Relaxed structures: P4/nmm TaMoN(001) on P2/c ScNbO4(010)

5 cells of TaMoN(001) on 2 of ScNbO4(010), with [2-10] along [101]; the film is strained by +5.0% and −1.0% in the plane and −1.1% along its normal. The learned potential PET-MAD placed the film on the substrate, for up to three pairs of terminations. DFT then relaxed up to 6 Å on each side of the interface, with the rest of the substrate held and the rest of the film rigid, and the same atoms of each slab alone.

The interface (20 Mo, 20 N, 16 Nb, 64 O, 16 Sc and 20 Ta atoms), relaxed in r2SCAN+rVV10:
156
Lattice="-4.716 5.0879 0 -4.9193 -5.0879 0 0 0 50.4" pbc="T T F"
O -6.123 -2.276 6.974
O -8.393 -0.251 6.973
O -3.575 -0.251 6.973
O -6.021 2.811 6.974
Sc -4.9 -3.807 7.627
Sc -4.798 1.281 7.627
Nb -7.26 -1.265 8.035
Nb -2.442 -1.265 8.035
O -3.557 -2.783 8.614
O -6.14 0.254 8.609
O -1.322 0.254 8.609
O -3.456 2.305 8.614
O -6.195 -2.28 9.747
O -8.314 -0.255 9.746
O -3.497 -0.255 9.746
O -6.093 2.808 9.747
Nb -7.199 1.275 10.254
Nb -2.382 1.275 10.254
Sc -4.841 -1.272 10.941
Sc -4.74 3.816 10.941
O -3.737 -3 11.383
O -5.952 0.456 11.382
O -1.135 0.456 11.382
O -3.635 2.088 11.383
O -5.998 -2.071 12.635
O -8.506 -0.473 12.635
O -3.688 -0.473 12.635
O -5.896 3.017 12.635
Sc -4.894 -3.816 13.03
Sc -4.792 1.272 13.03
Nb -7.252 -1.272 13.786
Nb -2.434 -1.272 13.786
O -3.521 -2.857 14.233
O -6.166 0.313 14.233
O -1.348 0.313 14.233
O -3.419 2.231 14.233
O -6.216 -2.231 15.424
O -8.287 -0.313 15.424
O -3.47 -0.313 15.424
O -6.115 2.857 15.424
Nb -7.201 1.272 15.871
Nb -2.383 1.272 15.871
Sc -4.843 -1.272 16.627
Sc -4.741 3.816 16.627
O -3.739 -3.017 17.022
O -5.947 0.473 17.022
O -1.13 0.473 17.022
O -3.637 2.071 17.022
O -5.998 -2.071 18.308
O -8.506 -0.473 18.308
O -3.688 -0.473 18.308
O -5.896 3.017 18.308
Sc -4.894 -3.816 18.702
Sc -4.792 1.272 18.702
Nb -7.252 -1.272 19.458
Nb -2.434 -1.272 19.458
O -3.521 -2.857 19.905
O -6.166 0.313 19.905
O -1.348 0.313 19.905
O -3.419 2.231 19.905
O -6.216 -2.231 21.097
O -8.287 -0.313 21.097
O -3.47 -0.313 21.097
O -6.115 2.857 21.097
Nb -7.201 1.272 21.544
Nb -2.383 1.272 21.544
Sc -4.843 -1.272 22.3
Sc -4.741 3.816 22.3
O -3.739 -3.017 22.695
O -5.947 0.473 22.695
O -1.13 0.473 22.695
O -3.637 2.071 22.695
O -8.38 -0.47 23.79
O -3.724 -0.395 23.837
O -5.936 -2.118 24.016
O -5.855 3.051 24.05
Sc -4.775 1.36 24.392
Sc -4.689 -3.894 24.452
Nb -2.563 -1.176 24.997
Nb -7.184 -1.19 25.073
O -1.362 0.364 25.429
O -3.376 -2.719 25.719
O -5.939 0.212 25.678
O -3.591 2.484 25.726
O -8.548 0.034 26.268
O -3.331 -0.255 26.587
O -6.251 -2.216 26.694
Nb -2.004 1.183 27.125
Sc -5.199 -0.292 27.626
Nb -8.058 1.447 27.677
Sc -4.223 3.545 27.664
O -6.256 2.196 27.944
O -0.574 0.332 28.127
O -4.285 -2.011 28.233
O -7.338 -0.465 28.234
O -3.56 1.575 28.19
N -5.316 0.26 29.925
N -8.197 1.319 29.939
N -4.33 3.417 29.936
N -6.373 -2.735 30.026
N -2.467 -0.706 30.027
Ta -6.235 2.351 30.199
Ta -4.382 -1.763 30.301
Ta -7.263 -0.714 30.298
Ta -0.588 0.325 30.296
Ta -3.395 1.337 30.285
Mo -5.337 0.31 32.113
Mo -8.196 1.321 32.109
Mo -4.317 3.364 32.107
Mo -6.363 -2.748 32.166
Mo -2.463 -0.718 32.157
Mo -4.412 -1.733 33.619
Mo -7.283 -0.705 33.616
Mo -0.513 0.3 33.621
Mo -3.394 1.326 33.62
Mo -6.256 2.337 33.615
Ta -6.361 -2.749 35.454
Ta -2.466 -0.714 35.454
Ta -5.336 0.304 35.454
Ta -8.207 1.322 35.454
Ta -4.312 3.357 35.454
N -4.414 -1.732 35.786
N -7.284 -0.715 35.786
N -0.519 0.303 35.786
N -3.389 1.32 35.786
N -6.259 2.338 35.786
N -6.362 -2.749 37.677
N -2.467 -0.714 37.677
N -5.337 0.304 37.677
N -8.207 1.321 37.677
N -4.312 3.356 37.677
Ta -4.413 -1.731 38.01
Ta -7.284 -0.713 38.01
Ta -0.519 0.304 38.01
Ta -3.389 1.322 38.01
Ta -6.259 2.339 38.01
Mo -6.366 -2.755 39.837
Mo -2.471 -0.72 39.837
Mo -5.341 0.298 39.837
Mo -8.212 1.315 39.837
Mo -4.317 3.351 39.837
Mo -4.417 -1.738 41.298
Mo -7.287 -0.72 41.298
Mo -0.522 0.298 41.298
Mo -3.392 1.315 41.298
Mo -6.262 2.333 41.298
Ta -6.365 -2.756 43.102
Ta -2.47 -0.721 43.102
Ta -5.34 0.297 43.102
Ta -8.21 1.315 43.102
Ta -4.316 3.35 43.102
N -4.418 -1.74 43.464
N -7.288 -0.722 43.464
N -0.523 0.295 43.464
N -3.393 1.313 43.464
N -6.263 2.331 43.464

The strained slab of P4/nmm TaMoN(001) alone (20 Mo, 20 N and 20 Ta atoms), relaxed in r2SCAN+rVV10:
60
Lattice="-4.716 5.0879 0 -4.9193 -5.0879 0 0 0 26.88" pbc="T T F"
N -6.375 -2.736 6.666
N -2.481 -0.7 6.666
N -5.351 0.317 6.666
N -8.221 1.335 6.666
N -4.326 3.37 6.666
Ta -4.428 -1.718 7.046
Ta -7.298 -0.7 7.046
Ta -0.533 0.318 7.046
Ta -3.404 1.335 7.046
Ta -6.274 2.353 7.046
Mo -6.375 -2.735 8.842
Mo -2.48 -0.7 8.842
Mo -5.351 0.318 8.842
Mo -8.221 1.335 8.842
Mo -4.326 3.37 8.842
Mo -4.428 -1.717 10.326
Mo -7.298 -0.7 10.326
Mo -0.533 0.318 10.326
Mo -3.404 1.335 10.326
Mo -6.274 2.353 10.326
Ta -6.375 -2.735 12.162
Ta -2.481 -0.699 12.162
Ta -5.351 0.318 12.162
Ta -8.221 1.336 12.162
Ta -4.326 3.371 12.162
N -4.428 -1.718 12.494
N -7.298 -0.701 12.494
N -0.533 0.317 12.494
N -3.404 1.335 12.494
N -6.274 2.352 12.494
N -6.376 -2.735 14.385
N -2.481 -0.7 14.385
N -5.351 0.318 14.385
N -8.222 1.335 14.385
N -4.327 3.37 14.385
Ta -4.428 -1.717 14.718
Ta -7.298 -0.699 14.718
Ta -0.533 0.318 14.718
Ta -3.403 1.336 14.718
Ta -6.274 2.354 14.718
Mo -6.38 -2.741 16.545
Mo -2.486 -0.706 16.545
Mo -5.356 0.312 16.545
Mo -8.226 1.33 16.545
Mo -4.331 3.365 16.545
Mo -4.431 -1.723 18.006
Mo -7.301 -0.706 18.006
Mo -0.536 0.312 18.006
Mo -3.406 1.329 18.006
Mo -6.277 2.347 18.006
Ta -6.379 -2.741 19.81
Ta -2.484 -0.706 19.81
Ta -5.355 0.311 19.81
Ta -8.225 1.329 19.81
Ta -4.33 3.364 19.81
N -4.432 -1.725 20.172
N -7.302 -0.708 20.172
N -0.537 0.31 20.172
N -3.408 1.327 20.172
N -6.278 2.345 20.172
